Relaxed structures: amorphous Zn66In25Al9 oxide

A learned potential made each cell by melting and quenching, and DFT then relaxed it at 0 K.

A cell of the glass, with its volume free (Al4In12O55Zn31), relaxed in r2SCAN+rVV10:
102
Lattice="10.8292 0 0 0 10.8292 0 0 0 10.8292" pbc="T T T"
In 10.01 9.013 0.147
O 1.283 9.357 0.233
O 6.651 3.826 0.347
O 9.124 0.033 0.557
O 4.21 10.413 0.639
Zn 0.47 4.939 0.836
O 3.404 7.725 1.019
O 3.967 5.08 1.09
Zn 5.511 0.957 1.194
O 6.636 6.823 1.159
Zn 1.184 1.515 1.274
Zn 3.467 3.184 1.3
In 5.645 8.732 1.337
O 9.449 4.94 1.535
O 1.514 3.375 1.575
Zn 5.866 5.014 1.604
O 9.628 7.934 1.817
In 2.755 9.695 1.906
Al 3.191 6.317 2.039
Al 8.428 0.216 2.196
O 6.756 10.456 2.219
O 1.46 5.946 2.259
O 4.849 2.325 2.403
In 8.305 6.375 2.466
O 1.913 0.638 2.75
O 8.304 1.908 2.753
Zn 0.331 7.445 2.87
O 4.543 9.06 3.112
Zn 0.98 4.16 3.274
O 6.775 4.761 3.325
Zn 6.651 2.796 3.461
O 1.661 8.711 3.472
O 4.038 6.336 3.581
O 9.455 10.446 3.558
Zn 3.418 1.756 3.672
O 7.333 7.473 3.955
Zn 5.771 10.46 3.958
In 9.642 1.798 4.338
O 2.509 3.398 4.315
O 9.976 6.791 4.346
Zn 1.202 10.357 4.444
O 10.501 3.735 4.559
O 4.153 0.351 4.669
In 3.481 8.173 4.682
In 8.819 8.744 4.702
Zn 3.251 5.045 4.822
In 6.207 6.022 4.933
O 6.354 2.036 5.23
O 7.078 9.893 5.314
O 0.53 1.037 5.362
Zn 9.431 5.078 5.417
O 2.312 6.591 5.728
Zn 0.444 7.079 5.834
Zn 1.54 2.67 5.853
O 2.436 9.548 5.952
O 4.759 4.987 6.107
O 5.138 7.728 6.125
O 8.929 1.933 6.279
Zn 5.101 3.014 6.279
O 7.695 5.068 6.313
O 10.319 8.836 6.283
Zn 7.262 0.729 6.443
In 3.79 0.165 6.681
Al 6.385 8.914 6.671
O 3.363 2.254 6.751
O 10.411 5.807 7.055
Zn 10.419 1.051 7.187
O 7.911 8.18 7.167
Zn 8.035 3.202 7.361
In 3.616 6.457 7.432
Zn 1.295 9.072 7.4
O 5.585 10.269 7.481
O 0.755 2.755 7.7
Al 9.336 9.299 7.812
Zn 6.384 5.152 7.893
O 6.169 3.206 7.951
Zn 8.959 6.653 8.007
O 8.398 10.784 7.968
Zn 0.754 4.891 8.214
O 0.139 10.369 8.277
O 2.342 7.824 8.43
O 2.64 4.791 8.499
O 3.216 0.268 8.732
In 2.67 2.445 8.733
O 5.066 6.164 8.931
O 8.699 2.638 9.246
O 7.791 5.756 9.209
O 9.663 8.183 9.16
Zn 10.574 2.599 9.47
Zn 5.056 10.381 9.489
Zn 1.564 10.635 9.619
Zn 8.121 0.699 9.743
Zn 5.888 2.741 9.791
O 10.668 4.562 9.922
Zn 3.971 4.946 9.967
Zn 6.601 7.077 9.957
O 6.106 8.858 10.143
O 1.156 1.61 10.238
O 3.959 2.963 10.237
Zn 2.569 8.012 10.219
O 6.291 0.934 10.25
In 8.533 4.348 10.581

A cell of the glass, with its volume free (Al4In12O55Zn31), relaxed in r2SCAN+rVV10:
102
Lattice="10.9159 0 0 0 10.9159 0 0 0 10.9159" pbc="T T T"
O 2.386 10.909 0.094
Zn 2.73 7.297 0.154
O 10.486 4.448 0.433
Zn 4.348 0.631 0.482
O 3.875 5.72 0.463
O 5.467 9.958 0.7
O 10.55 1.191 0.842
O 6.838 6.284 0.765
O 8.243 8.977 0.787
O 2.198 3.02 0.968
Zn 9.55 2.846 1.067
Zn 7.443 4.608 1.381
O 10.84 9.186 1.461
Zn 1.805 9.752 1.523
O 3.014 8.256 1.837
Zn 9.497 10.67 1.819
O 4.696 1.59 2.046
Zn 5.102 6.034 1.985
Zn 7.568 7.607 2.039
Zn 1.128 1.788 2.055
In 3.735 3.559 2.177
Zn 4.854 8.991 2.18
O 5.755 4.106 2.376
O 7.836 0.466 2.512
In 6.656 2.181 2.724
O 8.425 3.436 2.651
O 2.04 0.258 2.929
O 5.872 7.469 3.018
O 9 6.885 3.137
Zn 10.288 8.255 3.073
O 3.385 5.416 3.195
Zn 2.739 7.228 3.469
O 0.181 2.564 3.62
In 3.92 0.704 3.93
O 4.724 9.76 3.924
O 10.127 10.247 3.966
O 1.034 7.952 4.104
O 3.378 2.782 4.197
Zn 1.173 9.955 4.194
Zn 9.401 3.448 4.279
O 5.977 1.333 4.602
In 7.77 10.902 4.57
Zn 10.51 1.041 4.804
Zn 1.568 3.083 4.827
Zn 8.252 6.877 4.831
In 5.616 8.223 5.044
O 7.598 8.939 4.952
In 3.742 4.96 5.198
O 8.73 1.672 5.29
O 3.792 7.133 5.251
O 2.48 10.241 5.566
Zn 0.364 7.424 5.771
Zn 5.378 2.315 6.138
O 9.764 3.987 6.09
O 1.877 4.517 6.11
O 0.943 1.546 6.165
O 6.888 6.826 6.233
O 9.552 7.153 6.393
Zn 3.124 8.602 6.365
O 5.12 4.178 6.455
Al 2.219 0.502 6.814
O 3.653 1.522 6.92
Zn 8.126 8.436 6.904
Zn 8.34 2.599 6.987
O 4.982 9.232 7.005
O 1.658 7.525 7.163
Zn 6.452 5.254 7.301
Zn 9.419 5.518 7.407
O 8.119 10.27 7.365
In 0.211 3.011 7.477
O 6.596 1.864 7.67
Zn 1.758 5.667 7.707
O 7.962 4.316 8.128
In 6.129 10.748 8.106
O 1.785 10.505 8.27
O 9.744 1.627 8.39
O 0.092 4.823 8.521
Zn 4.999 7.937 8.485
Al 8.958 0.088 8.749
In 3.676 2.505 8.735
Zn 1.368 8.547 8.776
O 5.547 6.122 8.885
O 2.909 4.78 9.032
O 1.56 2.396 9.107
O 6.586 8.79 9.347
O 4.604 0.662 9.415
Zn 6.915 2.838 9.397
O 3.358 8.238 9.426
O 8.965 6.748 9.475
O 10.22 9.961 9.461
Zn 3.376 10.111 9.493
Al 4.466 5.12 9.849
O 7.586 0.288 9.877
In 0.665 0.655 9.939
O 5.096 3.476 9.868
Zn 9.191 4.833 9.936
Zn 7.105 6.917 9.894
O 0.945 7.358 10.249
In 1.329 4.245 10.399
In 9.992 8.174 10.663
O 8.013 3.421 10.829
Al 6.976 9.804 10.782

A cell of the glass, with its volume free (Al5In11O55Zn31), relaxed in r2SCAN+rVV10:
102
Lattice="10.8137 0 0 0 10.8137 0 0 0 10.8137" pbc="T T T"
Zn 0.334 0.073 0.099
Zn 7.642 0.373 0.221
Zn 3.547 4.309 0.168
O 3.114 2.244 0.323
In 6.788 3.487 0.604
Al 4.583 1.401 0.769
O 10.357 6.001 0.847
O 8.422 2.108 0.877
Zn 10.157 7.952 0.901
O 0.826 9.194 0.972
O 3.854 7.768 1.293
O 7.809 5.106 1.544
In 5.637 9.05 1.461
Zn 2.647 9.225 1.497
O 4.192 10.661 1.498
O 0.512 0.97 1.764
In 1.5 2.825 1.913
O 5.44 2.426 1.978
O 2.834 4.524 1.962
O 7.181 10.626 2.254
Zn 9.552 1.68 2.379
Zn 3.69 6.256 2.481
O 9.358 8.638 2.553
In 9.706 5.136 2.658
O 6.294 7.905 2.938
Zn 0.451 10.032 2.862
Zn 6.857 6.076 2.965
O 10.438 3.29 3.118
Zn 4.237 3.464 3.237
Zn 6.571 1.348 3.263
O 5.187 5.183 3.27
Al 8.382 9.905 3.311
O 2.473 9.758 3.379
Zn 3.643 0.452 3.457
O 2.704 2.162 3.55
O 9.59 0.328 3.791
O 0.298 6.227 3.842
O 8.419 5.919 4.208
O 7.568 2.507 4.382
O 3.085 6.553 4.356
In 9.659 7.66 4.471
O 5.174 0.783 4.644
O 0.333 9.084 4.714
Zn 6.076 8.419 4.758
O 7.907 9.193 4.846
Zn 9.383 2.868 4.894
Al 1.543 5.927 4.996
In 2.43 8.615 5.134
Zn 2.282 2.751 5.357
O 4.36 3.456 5.389
In 4.754 5.514 5.359
Zn 6.092 2.508 5.635
In 0.056 0.089 5.677
O 6.42 6.689 5.662
O 4.465 8.895 5.749
O 0.275 2.132 5.827
O 1.625 4.46 5.939
Al 8.007 5.869 6.106
Zn 4.299 0.025 6.174
O 8.961 4.246 6.312
O 2.158 10.46 6.301
O 1.589 7.054 6.382
O 9.16 7.246 6.537
Zn 8.138 9.083 6.771
Zn 10.782 3.781 7.086
O 9.625 10.244 7.249
O 4.359 6.021 7.424
Zn 4.972 7.903 7.388
O 6.657 2.684 7.504
Zn 0.015 7.082 7.587
O 7.329 5.379 7.701
Al 8.061 3.754 7.938
In 2.469 5.278 7.865
O 6.591 8.944 7.865
O 4.272 0.538 8.015
O 2.962 3.237 8.244
O 9.56 2.715 8.346
In 2.221 9.905 8.338
O 0.385 5.282 8.378
Zn 9.887 0.895 8.454
In 4.905 2.467 8.618
O 0.751 8.471 8.732
Zn 5.811 5.514 8.816
O 3.868 8.779 8.934
Zn 5.414 10.193 9.047
Zn 9.851 9.128 9.126
O 1.07 0.646 9.178
Zn 1.869 2.362 9.557
Zn 7.135 8.068 9.556
O 8.096 4.148 9.802
O 2.667 5.762 9.972
O 5.231 4.071 10.06
O 8.943 7.672 10.076
O 9.328 10.728 10.104
O 5.819 6.847 10.189
Zn 3.894 7.271 10.194
O 5.809 1.402 10.31
Zn 9.619 2.988 10.347
Zn 0.781 5.358 10.352
O 6.518 9.653 10.544
Zn 8.554 5.85 10.604
O 0.625 3.38 10.785

A cell of the glass, with its volume free (Al4In12O55Zn31), relaxed in r2SCAN+rVV10:
102
Lattice="10.7639 0 0 0 10.7639 0 0 0 10.7639" pbc="T T T"
O 4.396 1.841 0.036
O 9.286 3.907 0.063
In 4.689 6.384 0.077
Zn 2.01 8.37 0.222
O 6.758 6.42 0.258
In 2.186 1.597 0.441
O 6.413 3.42 0.461
O 9.581 7.025 0.605
O 1.684 6.412 0.756
O 3.853 4.612 1.005
O 8.185 10.496 1.073
Zn 10.111 0.114 1.344
Al 4.708 3.07 1.286
Zn 10.314 3.2 1.589
O 0.516 1.572 1.677
O 2.378 9.356 1.894
O 5.171 10.283 1.862
Zn 0.036 6.136 1.982
Zn 7.367 3.678 2.121
Al 6.915 10.107 2.15
O 3.264 2.185 2.201
Zn 6.484 6.722 2.22
O 4.512 6.969 2.189
Zn 9.12 8.125 2.316
In 2.754 5.756 2.512
Zn 4.104 8.784 2.575
O 0.731 4.387 2.708
O 10.425 9.466 2.684
O 5.648 2.757 2.845
O 7.195 8.44 2.79
Zn 4.634 1.025 3.117
O 8.862 2.939 3.05
Al 1.27 9.035 3.215
O 6.828 5.231 3.349
Zn 2.085 2.901 3.463
O 9.561 6.575 3.48
O 1.498 7.273 3.508
O 7.006 0.118 3.725
O 3.357 4.58 4.138
Zn 7.808 1.738 4.251
In 5.409 4.126 4.474
In 10.15 3.65 4.582
Zn 8.067 6.118 4.609
O 4.513 8.66 4.676
O 0.922 2.255 4.761
O 1.721 9.855 4.751
O 4.129 0.62 4.901
Zn 0.215 6.764 4.87
In 6.614 9.194 4.905
Al 3.372 9.896 5.423
O 6.475 2.64 5.552
In 0.413 0.562 5.746
O 9.136 1.686 5.716
O 0.519 4.96 5.721
O 8.592 4.667 5.787
Zn 2.416 5.223 5.757
O 7.596 7.612 5.817
Zn 4.527 7.103 5.91
O 5.436 5.398 6.204
Zn 5.366 1.18 6.263
O 2.679 7.013 6.607
O 10.308 7.212 6.604
O 6.693 10.452 6.592
O 2.844 3.762 6.908
O 10.079 10.092 7.038
Zn 8.465 0.373 7.088
In 7.934 3.13 7.053
Zn 9.008 8.441 7.123
O 3.537 9.842 7.166
Zn 9.833 5.357 7.265
Zn 6.896 6.392 7.362
O 1.332 1.127 7.589
O 5.452 7.721 7.666
In 4.567 4.193 7.848
Zn 1.006 7.133 7.809
O 4.673 1.934 7.916
In 1.152 3.249 7.896
O 9.851 3.377 7.978
Zn 3.173 0.74 8.203
Zn 6.21 9.398 8.216
In 3.464 8.08 8.364
O 6.527 3.9 8.495
O 7.962 1.519 8.649
O 8.346 5.967 8.645
O 0.699 5.461 8.758
O 8.115 8.881 8.806
Zn 0.643 10.354 8.803
O 3.753 5.7 9.111
O 1.4 8.515 9.086
In 6.055 1.915 9.55
Zn 9.659 2.305 9.642
O 6.062 10.547 9.732
Zn 8.227 10.521 9.899
O 2.586 0 9.954
O 10.149 0.447 10.044
O 1.56 3.158 9.974
Zn 7.459 4.696 10.1
Zn 10.132 5.557 10.117
Zn 8.165 7.455 10.066
Zn 2.182 4.983 10.189
O 3.998 8.32 10.377
Zn 4.399 10.327 10.748

A cell of the glass, with its volume free (Al4In12O55Zn31), relaxed in r2SCAN+rVV10:
102
Lattice="10.7744 0 0 0 10.7744 0 0 0 10.7744" pbc="T T T"
O 4.869 4.358 0.063
In 9.474 3.631 0.212
O 2.778 6.465 0.391
Zn 1.701 4.834 0.612
O 8.988 9.809 0.607
O 5.966 7.121 0.746
O 9.656 1.724 0.825
O 2.044 9.595 1.011
In 0.104 10.641 1.016
Zn 4.508 5.847 1.294
In 7.765 5.974 1.41
O 4.965 10.378 1.368
O 1.462 1.428 1.512
In 5.788 3.054 1.522
Zn 2.438 7.851 1.765
Zn 5.52 8.514 1.967
In 3.171 0.436 2.148
O 9.324 4.386 2.144
O 4.019 2.355 2.415
O 1.28 4.269 2.386
Zn 8.889 8.948 2.446
Zn 6.343 0.206 2.616
O 6.622 4.672 2.609
O 9.08 7.077 2.551
Zn 0.334 2.489 2.675
In 10.658 5.799 3.038
O 7.054 9.194 2.985
O 6.832 1.927 3.118
O 4.099 5.489 3.124
O 3.983 8.341 3.096
O 10.394 10.016 3.107
O 1.382 7.242 3.257
Zn 8.272 3.318 3.454
In 2.993 3.813 3.696
O 9.75 2.069 4.029
O 2.405 10.444 4.034
Zn 0.907 8.927 4.12
Zn 5.841 4.918 4.37
Al 3.848 9.498 4.431
O 5.187 10.685 4.397
O 1.624 2.435 4.482
Zn 3.437 6.79 4.508
Zn 9.751 0.276 4.705
O 10.281 4.987 4.934
Zn 6.702 9.442 4.871
In 5.949 1.947 5.122
O 4.507 3.403 5.23
O 7.432 3.733 5.201
Zn 0.031 3.131 5.328
O 2.398 5.282 5.393
O 8.435 9.948 5.563
O 0.226 8.043 5.75
O 3.337 8.453 5.721
In 2.115 0.948 5.797
O 5.165 6.127 5.752
Zn 0.851 6.228 5.93
Zn 9.11 8.16 6.077
O 7.863 6.748 6.158
In 8.76 4.914 6.397
O 0.369 0.007 6.461
Zn 3.912 4.787 6.567
O 6.086 8.823 6.652
O 6.795 1.251 6.844
Al 6.243 7.042 6.774
O 3.847 0.389 6.857
O 10.238 2.821 7.188
Zn 4.182 9.247 7.265
Zn 8.282 2.335 7.414
O 10.599 5.639 7.546
Zn 0.378 9.037 7.49
O 2.158 2.32 7.576
In 7.578 10.226 7.612
Zn 10.627 0.961 8.131
Al 3.708 1.602 8.118
O 7.759 4.092 8.097
O 9.179 8.829 8.051
In 1.024 4.014 8.256
O 3.06 5.257 8.328
O 4.737 3.018 8.428
O 6.046 6.608 8.459
O 8.748 0.923 8.737
O 1.08 8.026 8.996
O 3.845 8.607 9.073
Zn 7.502 5.668 9.233
Zn 2.731 6.98 9.204
Zn 6.495 3.148 9.348
Zn 10.425 6.668 9.251
Al 3.835 4.127 9.478
O 6.677 9.653 9.52
O 0.821 0.252 9.671
O 3.616 0.712 9.652
Zn 5.606 7.979 9.745
Zn 2.31 9.658 9.805
Zn 8.527 8.69 9.901
O 2.319 3.464 10.077
O 0.124 4.836 10.111
O 8.724 6.798 10.247
Zn 5.358 0.134 10.304
Zn 1.988 1.648 10.412
Zn 8.231 0.756 10.64
O 6.5 1.721 10.721
O 7.537 4.311 10.741

A cell of the glass, with its volume free (Al4In12O55Zn31), relaxed in r2SCAN+rVV10:
102
Lattice="10.8537 0 0 0 10.8537 0 0 0 10.8537" pbc="T T T"
O 10.842 4.076 0.012
O 0.083 1.166 0.124
O 3.199 2.424 0.211
O 6.268 3.074 0.366
Zn 4.919 1.624 0.529
O 7.813 5.567 0.722
O 5.101 6.045 0.786
O 10.609 8.571 0.782
O 2.46 10.063 0.782
Zn 9.481 4.886 1.322
Zn 4.407 10.021 1.269
Zn 10.273 10.545 1.253
In 7.855 2.028 1.457
Zn 0.311 2.609 1.493
O 8.334 10.819 1.542
Zn 6.097 4.582 1.627
Zn 3.565 6.931 1.613
In 6.798 7.338 1.589
O 2.336 5.077 1.715
Zn 3.254 3.324 1.935
O 4.93 8.371 2.058
O 4.642 0.793 2.209
O 9.414 3.113 2.192
Zn 1.762 9.38 2.445
O 10.469 6.03 2.523
O 1.735 2.363 2.702
Zn 10.016 8.079 2.715
Al 1.335 5.972 2.809
O 2.173 7.545 2.933
O 4.834 3.735 2.982
O 8.067 8.393 3.024
O 0.076 9.937 3.092
O 6.874 5.878 3.29
O 7.131 1.856 3.356
Zn 7.754 10.482 3.509
Zn 5.232 1.774 3.705
Zn 5.203 8.551 3.959
Zn 5.296 5.114 4.228
O 6.095 10.071 4.419
Zn 8.593 2.418 4.466
In 1.525 3.1 4.534
O 1.502 5.349 4.474
Zn 10.276 5.338 4.661
In 7.938 7.029 4.676
O 10.068 7.368 4.693
O 4.612 6.956 4.766
O 8.907 0.445 4.949
O 10.266 3.403 4.941
Zn 10.719 10.712 4.86
Zn 2.677 7.029 4.954
O 1.057 1.176 5.636
O 4.591 1.553 5.551
O 1.718 8.624 5.677
O 5.795 4.72 6.059
Al 0.128 7.999 6.057
Zn 5.577 10.708 6.084
O 7.511 2.497 6.241
O 8.84 5.55 6.201
O 2.525 3.376 6.329
O 6.968 7.756 6.342
Zn 10.664 2.513 6.64
Zn 5.513 2.855 6.601
O 10.012 9.31 6.687
Zn 8.237 0.804 6.816
In 2.82 1.229 6.769
Zn 7.577 4.288 6.908
In 5.288 6.616 6.894
O 3.149 6.575 6.968
O 0.39 6.625 7.155
O 3.937 10.334 7.169
In 1.868 5.002 7.404
In 2.736 8.623 7.558
O 6.886 10.426 7.639
Al 9.842 5.687 7.671
In 8.206 8.701 7.67
O 9.899 1.303 7.898
O 10.75 4.143 7.93
Zn 10.707 10.429 8.298
O 5.412 2.568 8.554
O 4.576 8.146 8.573
O 2.223 1.6 8.701
O 5.9 5.681 8.687
Zn 5.127 10.029 8.734
O 8.995 6.79 8.78
O 8.099 3.952 8.871
O 1.382 9.457 8.854
Zn 3.593 2.933 9.217
O 2.879 4.757 9.229
O 9.153 9.671 9.285
In 9.958 2.668 9.525
Al 6.845 2.859 9.523
Zn 7.498 5.793 9.701
In 4.262 6.373 9.74
O 8.045 1.622 10.103
Zn 9.338 7.964 10.359
Zn 2.021 0.856 10.519
In 7.55 10.367 10.457
O 5.463 10.743 10.473
Zn 1.472 8.645 10.59
Zn 1.638 5.101 10.726
O 2.465 7.016 10.696
O 7.38 8.259 10.675
